Relaxed structures from a DFT study of Mn on Ga's site at the threading screw (c-type) dislocation in GaN (P63mc)

They can include metastable forms and reference structures, such as a clean host or a free molecule. Learned potentials proposed many of the starting structures, and made any amorphous part.

The defect in the dipole's cell (Ga335MnN336, net moment 4 μB), relaxed in r2SCAN:
672
Lattice="17.5781 -19.2567 2.5678 20.6375 19.2567 -2.5087 0 0 10.3674" pbc="T T T"
N 15.391 13.287 -1.386
N 16.969 10.53 -1.334
N 23.311 10.563 -1.301
N 24.893 13.329 -1.289
N 20.137 10.553 -1.239
N 18.544 13.314 -1.179
N 21.718 13.325 -1.155
N 23.29 16.094 -0.985
Ga 13.75 8.694 -0.917
Ga 26.521 8.729 -0.889
N 20.116 16.085 -0.936
Ga 15.348 11.444 -0.796
Ga 15.345 5.947 -0.658
Ga 24.924 5.985 -0.679
Ga 16.942 8.699 -0.681
Ga 23.329 8.727 -0.666
Ga 24.923 11.477 -0.731
Ga 20.135 8.717 -0.595
Ga 18.534 11.459 -0.612
Ga 21.729 11.47 -0.593
Ga 16.933 14.208 -0.558
Ga 18.543 5.961 -0.508
Ga 21.734 5.977 -0.512
Ga 20.124 14.213 -0.451
Ga 23.318 14.222 -0.505
Ga 16.955 3.211 -0.328
Ga 20.146 3.223 -0.279
Ga 23.328 3.242 -0.347
N 4.247 3.24 -0.249
Ga 18.523 16.958 -0.221
Ga 21.703 16.965 -0.217
Ga 12.198 0.461 0.019
Ga 15.386 0.466 -0.009
Ga 18.571 0.469 0.003
Ga 21.744 0.481 0.01
Ga 24.889 0.512 -0.015
N 32.809 3.215 0.008
N 7.493 3.228 0.059
N 9.262 0.386 0.235
Ga 2.631 2.288 0.235
Ga 23.393 -2.265 0.376
Ga 5.826 2.285 0.355
Ga 34.461 2.273 0.392
Ga 13.826 -2.283 0.48
N 9.051 5.947 0.501
N 31.228 5.967 0.474
Ga 26.586 -2.243 0.598
Ga 31.25 2.245 0.648
N 29.58 3.212 0.64
N 10.619 8.699 0.694
N 29.655 8.732 0.734
Ga 24.986 -5.018 0.776
N 8.947 -3.145 0.776
N 10.739 3.211 0.807
N 7.428 -5.924 0.919
Ga 12.243 -5.022 0.907
Ga 10.633 -2.244 0.937
Ga 9.05 2.383 0.872
Ga 7.393 5.03 0.872
Ga 32.869 5.02 0.851
N 28.065 5.966 0.927
N 12.222 5.941 0.971
N 13.793 8.693 1.039
Ga 10.649 -7.769 1.14
Ga 26.57 -7.784 1.076
Ga 8.985 7.776 1.148
N 26.485 8.732 1.067
Ga 28.162 -5.002 1.175
N 31.473 -3.176 1.182
N 15.391 11.437 1.159
N 24.897 11.497 1.225
N 5.811 -3.164 1.317
N 26.499 3.172 1.335
Ga 29.712 5.022 1.31
N 15.373 5.918 1.299
N 24.905 5.955 1.276
N 16.965 8.685 1.274
N 23.313 8.721 1.288
N 18.551 11.466 1.342
Ga 29.739 -7.797 1.446
Ga 9.061 -4.984 1.362
N 13.801 3.135 1.437
Ga 10.582 5.021 1.39
N 18.553 5.932 1.447
N 21.731 5.948 1.442
N 20.138 8.707 1.358
N 21.723 11.481 1.361
N 16.971 14.229 1.398
Ga 7.476 -7.77 1.497
N 34.534 -3.169 1.54
Ga 29.777 -2.195 1.508
Ga 12.163 7.783 1.536
Ga 28.114 7.803 1.543
N 20.133 14.238 1.503
N 23.305 14.253 1.45
N 16.974 3.164 1.63
N 23.336 3.182 1.61
Ga 13.756 10.532 1.648
Ga 31.345 -5.054 1.684
N 7.161 -0.371 1.664
N 28.266 0.355 1.704
N 20.156 3.178 1.677
Ga 26.521 10.566 1.716
N 18.544 16.994 1.733
N 21.709 17.002 1.738
Ga 5.873 -5.031 1.786
N 4.161 -0.391 1.809
Ga 28.133 2.293 1.831
Ga 26.531 5.054 1.811
Ga 15.347 7.78 1.84
Ga 24.93 7.81 1.847
Ga 7.394 -2.253 1.889
N 1.02 -0.408 1.861
N 32.882 -0.362 1.888
N 36.065 -0.409 1.937
N 15.415 0.393 1.947
N 24.984 0.412 1.948
Ga 13.752 5.025 1.867
Ga 16.949 10.524 1.897
Ga 23.331 10.56 1.928
Ga 15.368 13.25 1.852
Ga 24.925 13.319 1.939
N 29.552 -0.279 2.049
N 12.251 0.288 1.975
N 18.592 0.417 1.959
N 21.779 0.424 1.967
Ga 18.544 7.789 1.999
Ga 21.738 7.805 2.001
Ga 20.137 10.547 1.992
Ga 12.23 2.218 2.053
Ga 16.951 5.04 2.097
Ga 23.339 5.059 2.081
Ga 18.537 13.288 2.051
Ga 21.729 13.303 2.074
Ga 4.246 -2.28 2.191
Ga 32.939 -2.278 2.187
N 2.618 2.352 2.191
Ga 20.147 5.05 2.162
Ga 23.318 16.058 2.242
N 15.399 -16.023 2.31
N 18.609 -16.022 2.254
N 17.019 -2.337 2.276
N 20.213 -2.327 2.258
N 23.419 -2.323 2.335
Ga 8.804 0.343 2.31
Ga 15.382 2.286 2.316
Ga 24.944 2.313 2.277
N 5.803 2.379 2.304
Ga 20.125 16.042 2.294
N 13.838 -2.362 2.432
Ga 18.566 2.299 2.395
Ga 21.755 2.308 2.392
N 34.446 2.35 2.352
N 17.001 -13.287 2.504
N 20.211 -13.284 2.511
N 18.615 -5.071 2.482
N 21.815 -5.063 2.529
N 18.608 -10.547 2.605
N 17.011 -7.812 2.628
N 20.214 -7.806 2.614
N 15.419 -5.08 2.582
N 26.658 -2.345 2.576
Ga 2.599 0.462 2.594
Ga 5.715 0.473 2.586
N 31.232 2.431 2.639
N 13.789 -13.29 2.655
N 23.424 -13.29 2.691
N 15.402 -10.552 2.684
N 21.815 -10.546 2.682
N 25.013 -5.052 2.731
Ga 17.008 -0.454 2.697
Ga 20.187 -0.446 2.699
Ga 23.377 -0.433 2.724
Ga 26.584 -0.431 2.739
Ga 34.486 0.452 2.706
Ga 37.655 0.455 2.676
Ga 31.374 0.555 2.702
Ga 17.014 -16.972 2.807
N 13.812 -7.815 2.794
N 23.415 -7.801 2.751
Ga 13.847 -0.46 2.751
N 8.963 2.269 2.828
N 7.421 5.058 2.826
N 32.848 5.083 2.807
N 25.016 -10.552 2.914
N 12.198 -10.537 2.909
N 12.231 -5.091 2.859
N 10.678 -2.422 2.897
N 26.603 -7.801 3.032
Ga 18.619 -3.201 2.975
Ga 21.808 -3.19 3.009
Ga 4.201 3.212 2.978
Ga 15.418 -14.223 3.128
Ga 18.607 -14.22 3.061
Ga 21.792 -14.22 3.147
N 10.608 -7.771 3.097
N 28.204 -5.067 3.133
Ga 15.445 -3.21 3.065
Ga 10.717 -0.535 3.106
N 9.03 7.763 3.106
Ga 17.016 -11.469 3.237
Ga 20.202 -11.465 3.239
Ga 17.029 -5.96 3.201
Ga 20.211 -5.951 3.178
Ga 25.009 -3.168 3.176
Ga 32.875 3.205 3.229
Ga 15.43 -8.719 3.34
Ga 18.614 -8.711 3.254
Ga 21.798 -8.706 3.32
Ga 23.394 -5.942 3.305
N 9.008 -4.991 3.323
Ga 7.376 3.178 3.272
N 29.633 5.036 3.271
Ga 13.826 -11.469 3.387
Ga 23.384 -11.468 3.401
N 29.785 -7.806 3.401
Ga 13.853 -5.973 3.382
Ga 12.302 -3.24 3.363
N 29.947 -2.497 3.446
N 10.627 4.969 3.352
Ga 24.975 -8.713 3.534
N 7.431 -7.754 3.455
N 12.204 7.75 3.494
N 28.067 7.797 3.5
Ga 12.238 -8.704 3.569
Ga 26.56 -5.953 3.597
N 31.418 -5.101 3.633
N 13.789 10.526 3.604
Ga 10.649 -11.466 3.68
Ga 10.654 -5.933 3.725
N 5.841 -4.98 3.744
Ga 28.199 -3.237 3.681
Ga 8.978 5.922 3.726
Ga 31.289 5.948 3.699
N 26.485 10.565 3.671
N 7.426 -2.172 3.849
N 27.962 2.246 3.787
N 13.797 4.984 3.825
N 26.464 5.04 3.767
N 15.377 7.762 3.796
N 24.895 7.802 3.801
N 15.371 13.302 3.804
Ga 9.062 -8.694 3.9
Ga 28.149 -8.718 3.867
Ga 29.631 3.213 3.875
Ga 10.571 8.695 3.921
N 16.963 10.535 3.85
N 20.135 10.555 3.946
N 23.31 10.564 3.883
N 24.891 13.33 3.895
Ga 29.748 -5.976 4.028
Ga 9.078 -3.165 3.98
N 12.242 2.175 3.998
Ga 10.566 3.136 4
N 23.306 5.039 4.035
N 18.553 7.779 3.952
N 21.724 7.796 3.955
Ga 29.701 8.721 3.961
N 18.536 13.319 4.006
N 21.715 13.326 4.03
Ga 7.476 -5.93 4.146
N 32.994 -2.258 4.124
N 4.251 -2.233 4.147
Ga 29.733 -0.716 4.11
N 16.968 5.011 4.051
N 20.141 5.027 4.115
N 24.876 2.282 4.228
Ga 12.154 5.929 4.198
Ga 28.107 5.973 4.156
N 20.104 16.087 4.25
N 23.286 16.094 4.199
N 15.385 2.246 4.27
N 18.561 2.264 4.349
N 21.73 2.275 4.346
Ga 13.749 8.696 4.268
Ga 26.52 8.729 4.295
Ga 31.403 -3.318 4.386
Ga 15.341 11.453 4.391
Ga 5.893 -3.176 4.542
N 2.641 0.502 4.547
N 5.846 0.534 4.519
Ga 15.345 5.948 4.525
Ga 24.923 5.986 4.505
Ga 16.94 8.703 4.503
Ga 23.328 8.728 4.517
Ga 24.922 11.477 4.453
N 31.307 0.409 4.649
N 37.669 0.493 4.63
Ga 26.509 3.251 4.561
Ga 20.133 8.719 4.588
Ga 18.53 11.462 4.572
Ga 21.727 11.471 4.591
Ga 16.92 14.212 4.627
N 13.777 -0.509 4.708
N 16.98 -0.491 4.652
N 20.162 -0.482 4.653
N 23.318 -0.479 4.676
N 26.405 -0.481 4.698
N 34.492 0.486 4.658
Ga 13.744 3.198 4.66
Ga 18.542 5.963 4.675
Ga 21.733 5.978 4.671
Ga 20.119 14.214 4.734
Ga 23.316 14.222 4.679
N 17.005 -16.915 4.765
Ga 34.519 -3.228 4.774
Ga 23.327 3.243 4.837
N 18.603 -3.226 4.93
Ga 7.504 -0.404 4.903
Ga 28.014 0.506 4.913
N 4.247 3.24 4.935
Ga 16.954 3.212 4.856
Ga 20.145 3.224 4.905
N 18.604 -14.173 5.016
N 15.395 -3.232 5.021
N 21.809 -3.222 4.966
Ga 4.254 -0.449 5.043
Ga 18.502 16.959 4.96
Ga 21.696 16.965 4.967
N 15.405 -14.177 5.083
N 21.8 -14.167 5.101
N 20.214 -5.963 5.133
N 25.02 -3.217 5.137
Ga 1.053 -0.46 5.09
Ga 32.891 -0.503 5.1
N 10.464 -0.406 5.087
N 17.006 -11.44 5.191
N 20.209 -11.437 5.192
N 18.611 -8.702 5.208
N 17.007 -5.966 5.156
Ga 36.083 -0.473 5.162
Ga 12.197 0.461 5.203
Ga 15.386 0.466 5.174
Ga 18.57 0.47 5.186
Ga 21.741 0.482 5.194
Ga 24.884 0.514 5.168
N 7.493 3.227 5.243
N 32.809 3.213 5.19
N 13.804 -11.44 5.342
N 15.405 -8.703 5.295
N 21.816 -8.704 5.274
N 13.796 -5.962 5.339
N 23.421 -5.963 5.261
N 12.167 -3.205 5.327
N 23.411 -11.45 5.355
N 9.262 0.386 5.418
Ga 2.631 2.288 5.419
Ga 15.418 -16.055 5.538
Ga 18.601 -16.049 5.482
N 12.198 -8.7 5.526
N 25.016 -8.719 5.491
Ga 17.01 -2.284 5.505
Ga 20.198 -2.279 5.485
Ga 5.826 2.285 5.538
N 10.606 -11.461 5.637
N 26.619 -5.959 5.556
N 28.248 -3.172 5.637
Ga 23.386 -2.264 5.559
Ga 34.458 2.264 5.575
Ga 17.012 -13.3 5.733
Ga 20.194 -13.295 5.74
N 10.589 -5.934 5.685
Ga 18.613 -5.034 5.711
Ga 13.826 -2.283 5.664
N 9.05 5.945 5.685
N 31.229 5.966 5.658
Ga 18.608 -10.543 5.835
N 28.195 -8.733 5.824
Ga 20.206 -7.786 5.844
Ga 15.427 -5.038 5.812
Ga 21.8 -5.028 5.758
Ga 26.564 -2.24 5.784
Ga 31.252 2.24 5.83
N 29.58 3.208 5.822
Ga 13.832 -13.298 5.882
Ga 23.376 -13.302 5.917
Ga 15.424 -10.545 5.913
Ga 21.793 -10.542 5.911
N 9.018 -8.698 5.857
Ga 17.019 -7.79 5.859
N 10.616 8.694 5.877
N 29.655 8.731 5.918
Ga 13.832 -7.79 6.024
Ga 23.391 -7.786 5.98
N 29.785 -5.961 5.981
Ga 24.98 -5.018 5.958
N 8.946 -3.145 5.96
N 10.738 3.211 5.991
Ga 32.869 5.018 6.035
Ga 24.978 -10.555 6.142
Ga 12.237 -10.543 6.136
N 7.427 -5.924 6.103
Ga 12.243 -5.022 6.09
Ga 10.633 -2.244 6.121
Ga 9.049 2.383 6.056
Ga 7.392 5.029 6.056
N 28.065 5.965 6.111
N 12.221 5.94 6.155
N 13.792 8.693 6.223
Ga 10.649 -7.769 6.324
Ga 26.567 -7.785 6.259
N 31.371 -3.173 6.311
Ga 8.982 7.773 6.332
N 26.485 8.732 6.251
N 15.388 11.44 6.342
Ga 28.149 -5.003 6.356
N 24.897 11.497 6.409
Ga 9.061 -4.984 6.546
N 5.809 -3.164 6.501
N 26.497 3.175 6.519
Ga 29.713 5.02 6.493
N 15.373 5.918 6.482
N 24.904 5.956 6.46
N 16.964 8.687 6.457
N 20.137 8.709 6.542
N 23.313 8.722 6.472
N 18.548 11.47 6.526
N 21.722 11.482 6.544
Ga 29.734 -7.795 6.628
N 13.801 3.135 6.621
Ga 10.582 5.021 6.574
N 18.553 5.933 6.63
N 21.731 5.949 6.626
N 16.957 14.238 6.581
N 23.303 14.253 6.634
Ga 7.475 -7.77 6.681
N 34.494 -3.16 6.735
Ga 29.722 -2.191 6.663
Ga 12.162 7.782 6.719
Ga 28.114 7.803 6.727
N 20.127 14.24 6.688
N 7.16 -0.371 6.848
N 16.974 3.164 6.813
N 23.335 3.183 6.794
Ga 13.753 10.533 6.83
Ga 31.307 -5.038 6.877
N 28.253 0.367 6.891
N 20.156 3.178 6.861
Ga 26.521 10.566 6.899
N 18.53 16.999 6.912
N 21.704 17.003 6.922
Ga 5.872 -5.031 6.97
N 1.018 -0.408 7.045
N 4.16 -0.391 6.993
Ga 28.13 2.299 7.017
Ga 26.53 5.056 6.995
Ga 15.346 7.78 7.024
Ga 24.93 7.811 7.03
Ga 15.344 13.263 7.027
Ga 7.393 -2.253 7.074
N 32.866 -0.378 7.073
N 36.061 -0.409 7.119
N 15.415 0.393 7.131
N 18.591 0.417 7.142
N 24.983 0.413 7.132
Ga 13.752 5.025 7.051
Ga 16.946 10.527 7.08
Ga 23.33 10.561 7.112
Ga 24.924 13.319 7.122
N 29.546 -0.265 7.211
N 12.251 0.288 7.159
N 21.779 0.424 7.151
Ga 12.23 2.217 7.237
Ga 18.544 7.79 7.182
Ga 21.737 7.806 7.185
Ga 20.135 10.55 7.175
Ga 18.527 13.294 7.234
Ga 16.951 5.04 7.281
Ga 20.146 5.051 7.345
Ga 23.338 5.06 7.265
Ga 21.726 13.304 7.258
N 18.608 -16.022 7.438
Ga 4.244 -2.28 7.375
N 20.212 -2.326 7.442
Ga 32.857 -2.299 7.365
N 2.617 2.351 7.375
Ga 23.315 16.058 7.425
N 15.396 -16.027 7.495
N 17.019 -2.337 7.46
N 23.418 -2.323 7.519
Ga 8.804 0.342 7.494
Ga 15.382 2.286 7.5
Ga 24.943 2.313 7.461
N 34.442 2.344 7.533
N 5.803 2.379 7.488
Ga 20.116 16.045 7.475
N 13.837 -2.362 7.616
Ga 18.566 2.299 7.579
Ga 21.754 2.308 7.576
N 17 -13.288 7.688
N 20.211 -13.284 7.695
N 18.614 -5.071 7.666
N 21.813 -5.063 7.712
N 13.788 -13.291 7.839
N 18.608 -10.548 7.789
N 17.01 -7.812 7.812
N 20.213 -7.806 7.797
N 15.419 -5.08 7.766
N 26.652 -2.342 7.762
Ga 2.597 0.462 7.778
Ga 5.714 0.473 7.77
N 31.233 2.435 7.821
N 23.424 -13.291 7.874
N 15.402 -10.552 7.867
N 21.815 -10.546 7.866
N 23.413 -7.801 7.935
N 25.009 -5.051 7.914
Ga 13.847 -0.46 7.935
Ga 17.008 -0.454 7.881
Ga 20.186 -0.446 7.883
Ga 23.377 -0.433 7.907
Ga 26.584 -0.43 7.925
Ga 34.476 0.443 7.885
Ga 37.651 0.454 7.86
Ga 31.362 0.558 7.88
Ga 17.014 -16.973 7.992
N 13.811 -7.815 7.977
N 12.231 -5.091 8.043
N 8.963 2.269 8.012
N 7.421 5.058 8.01
N 32.848 5.082 7.991
N 25.015 -10.554 8.098
N 12.198 -10.537 8.093
N 10.678 -2.422 8.081
Ga 18.606 -14.22 8.245
N 26.598 -7.803 8.215
Ga 15.445 -3.21 8.248
Ga 18.619 -3.201 8.158
Ga 21.808 -3.189 8.193
Ga 4.201 3.212 8.161
Ga 15.416 -14.226 8.312
Ga 21.792 -14.221 8.331
N 10.608 -7.771 8.281
N 28.194 -5.073 8.315
Ga 10.717 -0.536 8.29
N 9.03 7.763 8.29
Ga 17.015 -11.47 8.421
Ga 20.201 -11.465 8.423
Ga 18.614 -8.712 8.438
Ga 17.028 -5.96 8.385
Ga 20.21 -5.951 8.362
Ga 25.008 -3.168 8.362
Ga 32.876 3.204 8.413
Ga 15.43 -8.719 8.524
Ga 21.797 -8.707 8.504
Ga 23.392 -5.942 8.488
N 9.008 -4.991 8.507
Ga 12.302 -3.24 8.547
Ga 7.376 3.178 8.455
N 10.627 4.969 8.536
N 29.633 5.035 8.454
Ga 13.826 -11.47 8.571
Ga 23.383 -11.469 8.585
N 7.431 -7.754 8.639
N 29.774 -7.82 8.583
Ga 13.853 -5.974 8.566
N 29.948 -2.5 8.574
Ga 24.973 -8.714 8.718
N 12.204 7.749 8.678
N 28.068 7.796 8.683
Ga 12.238 -8.704 8.753
Ga 26.554 -5.955 8.781
N 31.377 -5.116 8.817
N 13.792 10.523 8.787
Ga 10.649 -11.467 8.863
Ga 10.654 -5.933 8.909
N 5.841 -4.98 8.928
Ga 28.212 -3.244 8.86
Ga 8.979 5.923 8.91
Ga 31.289 5.947 8.883
N 26.486 10.565 8.855
N 7.426 -2.172 9.032
N 27.967 2.245 8.975
N 13.797 4.983 9.009
N 26.465 5.039 8.951
N 15.378 7.76 8.979
N 24.896 7.802 8.985
Ga 9.062 -8.694 9.084
Ga 28.142 -8.726 9.051
Ga 29.634 3.213 9.059
N 18.555 7.777 9.135
N 21.725 7.795 9.138
Ga 10.572 8.695 9.105
Ga 29.701 8.721 9.145
Ga 29.735 -5.99 9.213
Ga 9.077 -3.165 9.164
N 12.242 2.175 9.182
Ga 10.565 3.136 9.183
N 16.969 5.01 9.235
N 23.307 5.038 9.218
Ga 7.475 -5.93 9.33
N 4.249 -2.233 9.331
N 32.957 -2.211 9.34
Ga 29.741 -0.735 9.281
N 20.142 5.026 9.298
Ga 28.107 5.973 9.34
N 24.878 2.28 9.412
Ga 12.154 5.929 9.382
N 15.385 2.245 9.454
N 18.562 2.264 9.533
N 21.731 2.274 9.53
Mn 31.377 -3.281 9.626
Ga 5.892 -3.176 9.726
N 2.64 0.501 9.73
N 5.845 0.534 9.703
Ga 26.512 3.249 9.745
N 16.98 -0.491 9.836
N 20.163 -0.483 9.837
N 31.295 0.427 9.836
N 34.497 0.501 9.839
N 37.668 0.493 9.814
Ga 13.744 3.197 9.843
N 17.003 -16.916 9.949
N 13.778 -0.509 9.891
N 23.322 -0.479 9.86
N 26.413 -0.48 9.887
Ga 34.5 -3.219 9.955
N 18.605 -3.226 10.114
N 21.814 -3.221 10.15
Ga 7.504 -0.404 10.087
Ga 28.028 0.497 10.093
N 18.603 -14.174 10.199
N 15.395 -3.232 10.205
Ga 4.254 -0.449 10.226
N 15.404 -14.179 10.267
N 21.8 -14.167 10.285
N 17.008 -5.966 10.339
N 20.216 -5.963 10.317
N 25.032 -3.217 10.324
Ga 1.052 -0.46 10.273
Ga 32.889 -0.464 10.292
Ga 36.08 -0.47 10.345
N 10.464 -0.406 10.271
N 17.006 -11.441 10.374
N 20.209 -11.437 10.376
N 18.611 -8.702 10.392
N 23.425 -5.962 10.446
N 13.804 -11.441 10.526
N 23.411 -11.449 10.539
N 15.405 -8.703 10.478
N 21.817 -8.703 10.458
N 13.797 -5.962 10.522
N 12.168 -3.205 10.51
Ga 15.415 -16.058 10.72
Ga 18.6 -16.049 10.666
N 12.198 -8.7 10.709
N 25.018 -8.718 10.675
N 26.627 -5.957 10.741
Ga 17.011 -2.284 10.688
Ga 20.201 -2.279 10.669
N 10.607 -11.461 10.82
N 28.284 -3.17 10.827
Ga 17.011 -13.301 10.916
Ga 20.194 -13.295 10.924
N 10.59 -5.934 10.869
Ga 18.614 -5.034 10.895
Ga 21.802 -5.028 10.941
Ga 18.608 -10.543 11.019
N 9.019 -8.698 11.04
N 28.197 -8.733 11.009
Ga 17.019 -7.79 11.042
Ga 20.206 -7.786 11.027
Ga 15.427 -5.038 10.996
Ga 13.832 -13.299 11.065
Ga 23.376 -13.302 11.101
Ga 15.424 -10.545 11.097
Ga 21.794 -10.542 11.095
Ga 13.833 -7.79 11.208
Ga 23.393 -7.785 11.164
N 29.798 -5.962 11.175
Ga 24.979 -10.554 11.326
Ga 12.238 -10.543 11.32
